Relaxed crystal structures

Sc4HfN5 (R-3m), relaxed in r2SCAN:
{"group": "R-3m", "cell": {"a": 3.183, "c": 39.025}, "sites": [["Hf", "3a", 0, 0, 0], ["Sc", "6c", 0, 0, 0.1996], ["Sc", "6c", 0, 0, 0.4013], ["N", "6c", 0, 0, 0.0997], ["N", "6c", 0, 0, 0.3009], ["N", "3b", 0, 0, 0.5]]}

Sc3HfO4 (Cmmm), relaxed in r2SCAN:
{"group": "Cmmm", "cell": {"a": 6.466, "b": 8.918, "c": 3.087}, "sites": [["Sc", "2a", 0, 0, 0], ["Sc", "4f", 0.25, 0.25, 0.5], ["Hf", "2b", 0.5, 0, 0], ["O", "4h", 0.2335, 0, 0.5], ["O", "4i", 0, 0.2429, 0]]}
